Relaxed structures: amorphous SiO2/HfO2 with an oxide layer of 75% Ge and 25% Sn

Each slab has the added oxide between SiO2 below and HfO2 above. Learned potentials melted, quenched and relaxed it. DFT then relaxed only its middle, for up to 12 steps.

A slab (Ge6Hf24O112Si24Sn2), relaxed in r2SCAN:
168
Lattice="10.5 0 0 0 10.5 0 0 0 29" pbc="T T F"
O 4.05 3.231 5.165
O 6.595 4.036 5.238
O 1.349 4.02 5.418
O 7.47 6.649 5.428
O 6.12 1.372 5.575
O 3.249 5.728 5.648
O 5.039 7.69 5.583
Si 5.555 2.891 5.75
O 9.084 4.483 5.837
O 6.96 9.418 5.785
Si 2.902 4.169 5.898
Si 7.578 5.099 6.002
Si 6.583 7.89 6.065
O 8.576 0.774 6.257
Si 0.034 3.964 6.402
Si 3.808 7.034 6.412
Si 7.029 0.372 6.511
O 2.605 8.134 6.522
O 0.008 2.388 6.79
O 0.534 10.145 6.754
Si 9.966 0.881 7.067
O 5.448 2.96 7.356
Si 1.488 8.949 7.408
O 2.979 3.756 7.489
O 6.995 5.216 7.538
O 0.316 5.029 7.594
O 6.71 7.757 7.689
O 4.504 6.445 7.786
O 0.514 7.755 7.964
O 6.599 0.377 8.136
Si 4.164 3.02 8.313
Si 6.077 6.374 8.256
O 2.411 9.719 8.493
O 9.461 0.794 8.596
Si 0.559 6.25 8.605
O 3.743 1.508 8.722
O 2.054 6.17 9.229
Si 2.635 0.539 9.43
O 1.252 1.322 9.716
O 4.501 3.826 9.697
O 9.889 5.969 9.683
Si 6.789 10.33 9.665
O 9.927 3.196 9.831
O 6.062 6.356 9.827
Si 10.155 1.566 9.893
O 5.455 9.543 10.133
O 7.946 9.262 10.249
O 6.916 1.265 10.396
O 7.858 4.592 10.537
Si 9.472 4.616 10.471
Si 2.567 6.652 10.688
O 3.646 7.844 10.736
O 3.168 10.483 10.864
Si 6.839 5.719 11.072
Si 4.227 9.29 11.132
O 9.542 0.989 11.275
Si 4.346 4.275 11.254
O 3.179 5.363 11.418
O 1.236 7.154 11.411
Si 8.161 8.489 11.681
O 7.563 6.976 11.784
O 5.713 4.909 11.893
O 9.983 4.832 11.987
Sn 7.808 1.529 12.083
O 3.958 3.028 12.19
O 9.679 8.463 12.211
Si 0.592 7.832 12.705
O 4.652 9.319 12.731
O 7.301 9.384 12.782
O 0.615 2.733 12.908
O 6.081 1.331 12.997
O 8.41 3.053 13.104
Si 9.879 3.73 13.176
O 1.641 8.963 13.212
Ge 4.669 2.141 13.495
Si 5.958 9.124 13.719
O 3.208 1.162 13.837
O 0.453 6.776 13.9
O 0.502 0.651 14.548
Sn 1.652 2.43 14.537
O 5.877 7.703 14.467
O 2.287 4.308 14.618
O 10.072 4.37 14.679
Hf 2.405 9.927 14.665
Ge 0.978 5.461 14.921
O 4.912 2.906 15.039
O 5.947 10.185 14.961
O 4.544 5.733 15.443
O 8.72 9.697 15.564
O 7.693 1.851 15.759
O 3.676 8.753 15.752
Ge 7.286 0.169 15.954
Ge 4.965 7.364 16.003
Ge 10.239 10.482 15.99
Ge 4.951 4.219 16.145
O 2.181 1.612 16.242
O 1.156 9.407 16.243
O 1.381 6.165 16.414
O 6.479 4.121 17.083
O 6.269 7.178 17.232
O 9.733 1.002 17.353
O 3.906 3.99 17.572
O 9.109 7.076 17.587
O 6.881 0.337 17.663
Hf 7.768 2.361 17.702
O 8.947 4.025 17.745
O 3.846 7.239 17.661
O 3.964 0.364 17.825
Hf 2.718 9.108 17.809
O 1.419 3.804 17.923
Hf 7.755 5.743 17.934
Hf 2.266 5.708 18.142
Hf 2.389 1.953 18.228
O 1.509 0.052 18.595
O 1.464 7.738 18.552
O 6.232 2.295 19.093
Hf 5.366 0.284 19.215
Hf 10.135 7.341 19.239
Hf 10.207 0.5 19.325
Hf 5.06 3.938 19.332
Hf 10.351 3.868 19.263
Hf 5.182 7.429 19.281
O 6.249 5.623 19.37
O 0.84 5.606 19.546
O 6.264 9.035 19.465
O 8.867 2.102 19.603
O 0.909 2.161 19.663
O 3.732 2.287 19.736
O 3.679 5.583 19.733
O 8.838 5.668 19.737
O 3.725 9.041 19.664
O 9.361 9.187 19.692
O 4.863 0.398 21.39
O 10.111 0.399 21.384
O 4.86 3.894 21.391
O 10.11 3.896 21.386
O 4.858 7.392 21.385
O 10.107 7.394 21.379
O 2.333 0.397 21.584
O 7.58 0.394 21.581
O 2.33 3.895 21.585
O 7.579 3.893 21.584
O 2.326 7.395 21.574
O 7.578 7.394 21.573
Hf 3.447 2.147 21.875
Hf 8.695 2.144 21.868
Hf 3.444 5.647 21.869
Hf 8.694 5.644 21.863
Hf 3.444 9.144 21.866
Hf 8.694 9.144 21.861
Hf 0.857 0.394 22.971
Hf 6.108 0.391 22.975
Hf 0.855 3.895 22.974
Hf 6.107 3.893 22.976
Hf 0.855 7.394 22.966
Hf 6.107 7.392 22.969
O 10.058 2.147 23.346
O 4.808 5.647 23.346
O 10.056 5.65 23.342
O 4.81 9.143 23.341
O 10.059 9.146 23.336
O 2.001 2.145 23.398
O 4.809 2.147 23.355
O 7.252 2.141 23.395
O 1.999 5.647 23.392
O 7.252 5.645 23.39
O 2.001 9.142 23.391
O 7.253 9.14 23.391

A slab (Ge6Hf24O112Si24Sn2), relaxed in r2SCAN:
168
Lattice="10.5 0 0 0 10.5 0 0 0 29" pbc="T T F"
O 5.556 5.339 5.208
O 2.915 6.08 5.235
O 3.831 10.454 5.248
O 4.749 7.971 5.329
O 6.627 9.704 5.352
O 1.243 9.675 5.483
Si 4.431 6.442 5.714
O 7.293 3.114 5.761
O 9.223 9.119 5.751
Si 5.069 9.499 5.788
O 1.045 4.351 5.869
O 0.517 7.113 5.867
Si 2.395 0.167 6.046
O 1.891 1.73 6.101
Si 1.555 5.878 6.125
O 9.864 2.401 6.172
Si 6.113 4.17 6.207
Si 0.204 8.68 6.259
Si 7.862 9.688 6.429
Si 0.844 2.901 6.605
Si 8.362 2.306 6.738
O 4.822 3.277 6.679
O 8.015 0.734 6.917
O 4.457 6.346 7.328
O 5.171 9.845 7.387
O 6.718 4.893 7.546
O 2.683 10.059 7.533
O 7.599 8.615 7.644
O 1.917 5.953 7.706
O 0.293 8.938 7.866
O 8.348 3.036 8.209
O 0.941 3.118 8.219
Si 4.509 2.993 8.259
Si 3.371 5.82 8.391
Si 4.021 10.445 8.368
O 3.85 1.557 8.458
O 0.584 0.731 8.838
Si 7.117 3.914 8.789
O 3.652 4.265 8.808
O 5.891 2.916 9.1
Si 0.189 9.738 9.214
Si 7.917 8.677 9.254
Si 0.754 2.172 9.502
O 9.139 9.675 9.621
O 8.307 7.178 9.733
O 3.344 6.665 9.784
O 3.993 9.854 9.831
O 7.433 4.735 10.116
O 6.786 9.381 10.196
O 9.88 2.48 10.316
O 2.054 2.098 10.486
O 1.074 9.21 10.463
Si 8.047 6.029 10.853
Si 3.49 6.795 11.392
Si 4.084 9.757 11.425
O 9.426 5.482 11.534
O 7.891 1.035 11.578
Si 6.955 10.187 11.623
Si 9.356 1.727 11.666
O 1.196 4.171 11.816
O 4.2 8.197 11.781
O 0.018 0.628 11.948
O 4.449 5.635 11.941
O 7.005 6.626 11.925
Si 1.105 9.92 11.924
O 5.389 0.057 11.975
Ge 2.257 2.785 12.081
O 2.713 10.335 12.138
O 2.062 6.78 12.217
Si 10.205 4.392 12.421
O 3.941 3.09 12.489
O 9.39 3.004 12.71
O 7.605 9.226 12.75
O 0.637 8.907 13.06
Ge 4.324 4.603 13.329
Ge 7.295 7.608 13.358
O 1.804 1.933 13.506
Ge 1.634 6.148 13.79
O 0.137 5.095 13.877
O 8.6 6.758 14.056
O 5.734 4.653 14.309
O 2.888 5.059 14.282
O 5.975 7.659 14.482
Hf 3.071 0.997 14.723
Si 0.782 8.951 14.687
O 0.943 7.278 14.984
O 2.112 9.774 15.022
O 4.687 10.08 15.07
O 4.929 2.085 15.262
O 9.976 9.627 15.288
Hf 9.358 5.793 15.601
Ge 4.961 8.434 15.665
O 7.613 0.36 15.99
O 7.999 4.37 16.091
O 3.842 7.209 16.076
Sn 5.855 4.036 16.188
O 2.315 1.818 16.285
Hf 5.789 0.733 16.442
O 8.784 7.276 16.65
O 3.942 4.208 16.881
Sn 9.212 10.307 16.977
O 10.448 4.776 17.187
O 5.569 9.088 17.252
O 6.768 2.507 17.359
Ge 3.161 2.758 17.488
O 5.92 5.559 17.642
O 9.741 1.649 17.749
O 4.485 1.642 17.949
Hf 8.765 3.517 17.878
O 0.025 9 17.867
Hf 3.913 6.553 17.994
O 7.965 9.444 18.437
Hf 9.038 7.599 18.534
O 2.929 8.181 18.585
O 1.943 3.123 18.671
O 8.65 5.473 18.707
O 2.497 5.575 18.779
O 2.147 0.356 19.131
Hf 0.702 5.114 19.103
Hf 6.187 8.861 19.28
Hf 0.685 1.633 19.374
Hf 5.929 2.154 19.376
Hf 1.399 9.072 19.356
O 7.517 3.45 19.491
Hf 6.74 5.429 19.486
O 5.075 7.046 19.676
O 0.117 7.068 19.711
O 5.482 0.136 19.818
O 10.162 3.483 19.769
O 7.498 7.339 19.786
O 4.969 3.741 19.859
O 10.198 0.009 19.957
O 0.959 1.85 21.484
O 6.209 1.85 21.482
O 0.96 5.351 21.486
O 6.21 5.352 21.484
O 0.963 8.845 21.489
O 6.21 8.848 21.485
O 8.931 1.849 21.677
O 3.682 1.858 21.678
O 3.681 5.361 21.68
O 8.932 5.353 21.68
O 8.934 8.85 21.68
O 3.682 8.856 21.68
Hf 4.797 0.106 21.966
Hf 10.048 0.101 21.967
Hf 4.797 3.609 21.966
Hf 10.047 3.601 21.967
Hf 4.799 7.107 21.968
Hf 10.051 7.102 21.972
Hf 7.46 1.849 23.067
Hf 2.212 1.857 23.068
Hf 2.212 5.357 23.072
Hf 7.462 5.351 23.069
Hf 7.463 8.85 23.069
Hf 2.214 8.854 23.073
O 0.916 0.106 23.442
O 6.165 0.104 23.441
O 0.916 3.607 23.442
O 6.166 3.605 23.441
O 0.92 7.101 23.448
O 6.17 7.102 23.442
O 3.358 0.108 23.491
O 8.607 0.1 23.491
O 3.358 3.608 23.492
O 8.607 3.599 23.49
O 3.363 7.109 23.499
O 8.612 7.102 23.497

A slab (Ge6Hf24O112Si24Sn2), relaxed in r2SCAN:
168
Lattice="10.5 0 0 0 10.5 0 0 0 29" pbc="T T F"
O 7.792 6.409 5.218
O 9.318 0.576 5.332
O 5.131 6.697 5.326
O 4.4 3.028 5.409
O 6.5 4.325 5.371
O 0.735 9.336 5.356
O 9.634 3.344 5.502
O 1.735 3.892 5.593
O 2.828 7.731 5.615
O 7.236 1.981 5.657
O 10.344 5.91 5.709
Si 6.416 5.857 5.793
Si 8.843 1.992 5.992
Si 5.953 2.95 5.973
O 9.013 8.357 5.972
Si 0.259 4.372 6.113
Si 9.833 9.723 6.068
Si 9.035 6.769 6.174
Si 2.049 9.017 6.213
Si 3.193 3.701 6.322
O 2.794 10.474 6.321
Si 3.943 6.858 6.429
O 3.531 5.275 6.803
O 3.059 2.506 7.444
O 6.294 5.914 7.422
O 9.304 1.963 7.561
O 5.747 2.725 7.562
Si 2.815 0.906 7.673
O 0.318 4.396 7.74
O 8.743 6.346 7.746
O 4.352 7.884 7.665
O 1.593 8.544 7.696
O 9.842 10.011 7.668
Si 10.226 0.905 8.395
O 1.346 0.961 8.364
Si 7.461 5.685 8.524
O 3.918 0.04 8.559
O 7.516 4.09 8.841
Si 4.245 8.964 8.848
Si 6.287 3.054 9.039
Si 0.956 4.951 9.168
O 1.01 6.574 9.255
Si 1.563 8.092 9.255
O 5.761 8.978 9.395
O 2.495 4.494 9.482
O 4.942 3.565 9.731
O 3.084 8.342 9.811
O 6.977 6.353 9.942
O 9.902 0.862 9.967
O 6.834 1.907 10.026
O 0.615 9.03 10.153
O 0.047 4.354 10.389
Si 3.788 4.384 10.45
O 4.49 5.793 10.839
Si 6.208 9.186 10.916
Si 0.422 10.463 10.878
Si 5.951 6.386 11.23
O 7.815 9.201 11.156
O 1.758 0.729 11.277
O 5.621 0.108 11.395
Si 6.498 1.47 11.555
O 5.657 7.909 11.733
O 3.41 3.583 11.832
Si 0.149 4.407 12.015
O 10.033 10.175 12.238
O 7.84 1.021 12.347
Si 8.409 10.017 12.42
O 5.89 2.636 12.496
O 1.547 5.106 12.471
O 6.656 5.647 12.485
O 0.062 2.926 12.731
O 9.55 5.385 12.676
Hf 2.542 1.4 12.988
Si 2.813 4.376 13.199
O 4.22 0.553 13.427
O 0.134 7.914 13.37
O 3.739 5.439 13.92
O 8.245 9.321 13.861
O 8.163 3.337 13.97
Ge 10.076 6.434 13.998
O 2.451 3.08 14.085
O 1.775 10.493 14.093
Ge 6.501 2.852 14.154
Ge 6.847 5.76 14.21
Ge 9.735 2.669 14.329
Hf 0.008 9.66 14.361
O 9.731 1.001 14.678
O 8.381 6.551 14.712
O 3.249 8.01 14.776
O 6.033 4.383 14.897
Sn 3.998 9.806 14.883
O 0.763 5.906 15.143
O 6.004 1.627 15.208
O 5.957 6.968 15.169
Hf 3.95 6.467 15.632
O 10.219 3.572 15.73
Hf 7.567 8.423 15.716
O 5.849 9.545 15.678
O 9.831 8.698 15.944
Ge 0.833 4.705 16.495
O 3.065 10.362 16.48
O 2.703 4.986 16.601
Hf 6.484 0.755 16.919
O 7.991 10.019 17.01
O 4.064 7.577 17.513
O 8.011 7.589 17.524
O 7.604 2.233 17.558
O 1.333 3.211 17.756
O 4.269 3.034 17.909
O 0.392 5.715 17.875
Hf 9.679 9.1 17.93
O 1.177 8.43 17.954
Hf 2.987 9.35 18.113
Ge 2.867 4.007 18.23
O 5.145 0.214 18.337
O 10.333 0.318 18.512
O 5.982 5.6 18.828
O 8.528 4.956 18.998
O 2.612 0.472 19.241
Hf 7.964 3.137 19.206
O 2.823 5.492 19.233
Sn 0.955 1.722 19.308
Hf 7.678 6.67 19.261
Hf 1.092 6.855 19.287
Hf 4.413 1.711 19.399
Hf 4.561 6.76 19.371
O 9.69 7.833 19.661
O 6.119 2.73 19.93
O 9.803 2.708 19.883
O 2.634 2.893 19.881
O 2.788 8.029 19.86
O 6.121 7.974 19.884
O 0.934 1.532 21.511
O 4.431 1.533 21.511
O 7.932 1.534 21.513
O 0.934 6.783 21.503
O 4.434 6.784 21.503
O 7.935 6.784 21.505
O 0.934 4.059 21.701
O 4.431 4.059 21.698
O 7.932 4.06 21.701
O 0.933 9.311 21.701
O 4.439 9.312 21.7
O 7.937 9.313 21.698
Hf 2.682 2.942 21.994
Hf 6.181 2.944 21.991
Hf 9.682 2.944 21.992
Hf 2.686 8.196 21.984
Hf 6.187 8.196 21.984
Hf 9.684 8.195 21.987
Hf 0.934 0.279 23.095
Hf 4.436 0.279 23.094
Hf 7.936 0.28 23.095
Hf 0.935 5.531 23.089
Hf 4.433 5.532 23.087
Hf 7.934 5.532 23.089
O 2.681 1.572 23.469
O 6.179 1.576 23.467
O 9.686 1.574 23.467
O 2.684 4.382 23.518
O 6.181 4.386 23.513
O 9.683 4.384 23.516
O 2.682 6.824 23.456
O 6.184 6.827 23.459
O 9.686 6.825 23.461
O 2.686 9.63 23.514
O 6.189 9.633 23.516
O 9.682 9.631 23.519

A slab (Ge6Hf24O112Si24Sn2), relaxed in r2SCAN:
168
Lattice="10.5 0 0 0 10.5 0 0 0 29" pbc="T T F"
O 3.676 7.601 5.092
O 3.082 10.198 5.226
O 5.307 5.463 5.307
O 2.122 2.226 5.389
O 2.661 4.949 5.382
O 0.123 4.007 5.584
O 5.762 9.239 5.599
Si 3.829 6.07 5.689
O 0.396 0.261 5.817
O 7.866 4.524 5.841
O 7.292 7.121 5.832
Si 4.127 9.036 5.771
O 8.884 2.026 5.942
Si 1.704 3.715 5.945
O 8.358 9.813 5.896
Si 1.979 0.696 5.965
Si 6.698 5.622 6.188
Si 9.169 3.607 6.266
Si 7.172 8.71 6.265
Si 9.377 0.523 6.394
O 3.804 6.419 7.272
O 4.008 9.13 7.388
O 1.901 3.538 7.548
O 2.336 0.606 7.559
O 6.119 5.39 7.74
O 9.402 3.874 7.851
O 7.287 8.563 7.899
O 9.405 0.626 8.021
O 8.967 6.445 8.135
Si 3.455 10.267 8.383
Si 4.685 5.792 8.463
Si 9.754 5.168 8.756
O 0.86 5.498 8.808
Si 8.414 7.812 8.809
O 4.608 0.813 8.906
Si 2.043 4.35 8.938
O 3.623 4.714 9.078
O 9.645 8.829 9.128
Si 9.656 10.426 9.431
O 2.767 9.461 9.592
O 5.057 6.709 9.726
O 0.513 0.36 10.19
O 9.167 4.897 10.214
O 7.726 7.54 10.246
O 1.68 3.542 10.284
Si 5.25 0.513 10.405
O 6.167 9.661 10.372
O 8.52 0.417 10.494
O 5.93 1.885 10.921
Si 6.898 8.49 11.248
Si 3.056 9.298 11.171
Si 4.648 6.74 11.296
O 3.394 7.752 11.412
O 4.112 0.013 11.475
Si 0.827 0.4 11.787
Si 9.024 4.553 11.773
Si 1.365 3.338 11.861
O 4.47 5.276 11.922
O 7.615 3.757 11.976
Si 8.475 0.182 12.114
O 1.566 1.763 12.135
O 5.876 7.517 12.067
O 1.792 9.638 12.129
O 10.29 3.626 12.182
Si 6.643 2.497 12.26
O 7.843 9.211 12.345
O 9.088 5.947 12.586
O 9.984 0.233 12.671
O 7.554 1.283 12.839
O 2.259 4.19 12.882
O 5.508 2.913 13.346
Ge 3.804 4.894 13.555
O 3.238 6.56 13.86
O 4.426 8.917 13.915
O 3.311 1.453 14.092
Ge 8.968 6.524 14.237
O 7.452 7.359 14.427
O 5.457 5.345 14.469
O 10.415 7.557 14.534
Ge 3.738 10.337 14.543
Hf 5.479 7.399 14.805
Ge 4.715 2.394 14.862
O 3.496 3.78 15.082
Sn 1.774 7.109 15.051
O 5.257 0.637 15.206
O 8.647 5.087 15.209
O 2.351 9.782 15.531
O 8.205 1.018 15.777
O 1.187 5.403 15.761
Hf 6.863 4.746 15.965
O 5.945 2.935 16.117
Hf 1.513 3.564 16.127
O 3.476 7.275 16.223
O 6.108 8.686 16.246
O 10.287 2.618 16.285
Sn 6.693 0.009 16.47
O 10.456 0.07 16.781
Si 9.423 1.349 16.803
O 2.556 1.762 16.823
O 6.084 6.342 16.8
Ge 1.692 0.109 17.012
O 1.98 8.807 17.825
O 5.515 0.774 17.915
O 7.557 4.158 17.913
Ge 3.403 7.706 17.912
O 7.785 9.533 17.974
O 1.585 3.985 18.093
Hf 6.78 7.735 18.159
O 8.646 1.516 18.288
O 4.789 8.608 18.449
O 4.615 3.507 18.456
Hf 6.435 2.542 18.556
O 8.496 6.781 18.555
O 1.608 0.568 18.797
Hf 2.84 2.415 18.819
O 3.332 6.252 18.919
Hf 8.119 5.22 19.612
O 6.226 6.351 19.621
O 0.93 7.167 19.552
Hf 1.262 5.292 19.737
Hf 8.21 10.46 19.736
Hf 4.754 5.047 19.817
Hf 1.282 9.168 19.751
Hf 4.934 10.272 19.799
O 3.844 1.367 20.016
O 6.662 1.219 20.079
O 9.979 4.443 20.119
O 6.667 9.119 20.239
O 6.505 3.875 20.251
O 2.898 4.019 20.316
O 9.886 9.442 20.285
O 3.167 9.139 20.356
O 1.291 5.177 21.939
O 4.793 5.179 21.941
O 8.282 5.178 21.943
O 1.289 10.425 21.935
O 4.789 10.428 21.929
O 8.28 10.427 21.931
O 1.293 2.648 22.128
O 4.79 2.651 22.133
O 8.288 2.651 22.131
O 1.292 7.898 22.131
O 4.795 7.897 22.134
O 8.291 7.897 22.131
Hf 3.042 3.764 22.422
Hf 6.539 3.768 22.425
Hf 10.041 3.764 22.42
Hf 3.044 9.012 22.415
Hf 6.541 9.014 22.415
Hf 10.04 9.012 22.416
Hf 1.291 1.175 23.518
Hf 4.789 1.173 23.518
Hf 8.287 1.177 23.517
Hf 1.292 6.427 23.523
Hf 4.793 6.426 23.527
Hf 8.29 6.428 23.527
O 3.038 2.32 23.947
O 6.539 2.322 23.947
O 10.042 2.321 23.94
O 3.042 5.13 23.897
O 6.538 5.131 23.905
O 10.042 5.13 23.895
O 3.042 7.572 23.945
O 6.544 7.575 23.949
O 10.042 7.573 23.945
O 3.043 10.378 23.888
O 6.536 10.38 23.889
O 10.034 10.38 23.888

A slab (Ge6Hf24O112Si24Sn2), relaxed in r2SCAN:
168
Lattice="10.5 0 0 0 10.5 0 0 0 29" pbc="T T F"
O 2.317 4.683 5.09
O 4.77 3.497 5.283
O 10.159 4.002 5.252
O 4.715 6.122 5.361
O 7.372 3.883 5.642
Si 3.841 4.795 5.682
O 1.594 2.268 5.864
Si 1.159 3.825 5.878
O 6.919 7.622 5.894
O 6.469 1.469 6.115
O 2.811 0.039 6.236
Si 6.066 3.047 6.166
Si 8.874 3.632 6.204
O 8.157 9.908 6.237
Si 5.41 7.195 6.37
O 4.389 8.449 6.438
O 8.982 2.022 6.497
O 9.612 7.793 6.651
Si 7.846 0.887 6.793
Si 8.081 8.376 6.778
Si 2.26 1.358 7.012
Si 3.17 9.232 7.129
O 3.602 4.779 7.281
O 1.856 8.238 7.296
O 1.033 4.197 7.465
O 8.996 4.578 7.526
O 5.712 3.369 7.738
O 3.384 2.216 7.825
Si 0.318 7.854 7.771
O 5.585 6.609 7.885
O 1.217 0.791 8.115
Si 4.162 3.597 8.224
O 7.567 8.204 8.337
O 7.768 0.681 8.378
Si 10.361 4.846 8.379
O 0.245 6.421 8.545
O 3.718 9.927 8.506
O 10.392 9.069 8.748
Si 6.32 7.519 9.063
Si 0.538 10.435 9.322
O 3.855 4.011 9.717
O 5.677 8.85 9.707
Si 8.313 1.139 9.813
O 10.291 4.209 9.844
O 9.897 0.897 9.91
Si 4.202 9.417 9.981
O 8.108 2.725 10.114
O 6.647 6.539 10.279
O 3.507 8.039 10.544
O 1.397 9.919 10.614
Si 9.136 3.732 10.857
O 4.17 0.203 10.96
O 7.587 0.303 10.967
Si 4.143 4.192 11.281
O 5.736 4.364 11.448
O 8.316 4.981 11.446
Si 6.817 5.547 11.522
O 3.332 5.576 11.737
Si 3.235 7.237 11.933
O 3.857 2.743 11.976
O 9.908 8.707 12.03
O 9.9 3.05 12.108
Si 0.949 9.281 12.071
Si 4.313 1.175 12.272
O 1.835 7.923 12.415
Si 7.269 0.269 12.54
O 5.853 0.996 12.758
O 6.585 6.247 12.949
O 7.407 9.211 13.025
O 4.339 7.593 13.079
O 0.937 10.451 13.157
Ge 8.924 8.411 13.432
O 3.423 0.697 13.492
O 8.299 1.105 13.488
Ge 9.332 2.468 13.639
Si 5.394 6.703 13.95
O 9.21 6.761 13.978
O 8.473 3.867 14.447
Hf 1.837 1.064 14.586
O 0.205 2.292 14.624
O 4.539 5.465 14.585
O 6.291 7.681 14.941
O 9.4 9.268 14.934
O 1.409 5.267 15.06
Hf 10.009 5.381 15.133
O 2.91 2.737 15.239
Hf 3.163 4.529 15.681
O 1.916 9.951 15.769
O 6.118 2.337 16.114
Sn 7.507 3.764 16.295
O 6.539 5.481 16.422
Ge 9.409 8.528 16.471
O 10.113 6.872 16.602
O 4.29 7.609 16.587
Ge 6.066 8.13 16.597
O 5.441 9.914 16.582
O 9.451 4.106 16.792
Sn 3.278 9.232 16.863
Ge 6.263 0.923 17.126
O 7.812 8.441 17.234
O 0.975 1.709 17.355
O 7.958 0.891 17.538
O 3.965 4.485 17.618
O 10.293 9.374 17.681
O 1.434 4.721 18.016
O 2.138 7.889 18.14
O 3.009 0.239 18.22
Hf 5.603 5.449 18.217
Hf 0.156 3.165 18.339
O 6.023 7.46 18.329
O 7.064 4.039 18.375
Hf 0.604 6.546 18.504
Hf 0.836 0.178 18.614
O 5.762 0.977 18.834
O 9.502 7.32 19.306
O 9.819 1.35 19.359
O 9.586 4.535 19.484
Hf 7.691 7.809 19.52
Hf 7.874 0.944 19.587
Hf 2.94 4.28 19.613
O 4.197 6.032 19.73
Hf 3.985 0.777 19.885
O 4.146 2.786 19.938
Hf 3.254 7.834 19.883
O 1.453 2.877 20.017
Ge 7.957 4.322 19.951
O 7.005 5.894 20.128
O 4.48 9.329 20.086
O 1.651 6.219 20.205
O 1.655 9.642 20.221
O 7.314 9.625 20.169
O 7.278 2.695 20.339
O 2.861 0.868 21.845
O 2.859 4.369 21.849
O 2.855 7.877 21.847
O 8.113 0.861 21.852
O 8.11 4.367 21.852
O 8.107 7.866 21.851
O 0.336 0.869 22.04
O 5.587 0.867 22.045
O 0.334 4.37 22.041
O 5.587 4.368 22.046
O 0.331 7.87 22.04
O 5.582 7.868 22.043
Hf 1.452 2.619 22.33
Hf 6.702 2.617 22.338
Hf 1.448 6.121 22.331
Hf 6.699 6.12 22.337
Hf 1.451 9.619 22.329
Hf 6.7 9.617 22.336
Hf 4.114 0.866 23.43
Hf 9.369 0.865 23.432
Hf 4.115 4.367 23.433
Hf 9.367 4.367 23.433
Hf 4.112 7.869 23.431
Hf 9.364 7.868 23.433
O 2.823 2.62 23.802
O 8.076 2.619 23.808
O 2.819 6.123 23.802
O 8.073 6.12 23.806
O 2.822 9.624 23.802
O 8.073 9.617 23.809
O 0.016 2.616 23.853
O 5.263 2.617 23.859
O 0.013 6.118 23.856
O 5.26 6.118 23.859
O 0.015 9.618 23.856
O 5.263 9.616 23.858
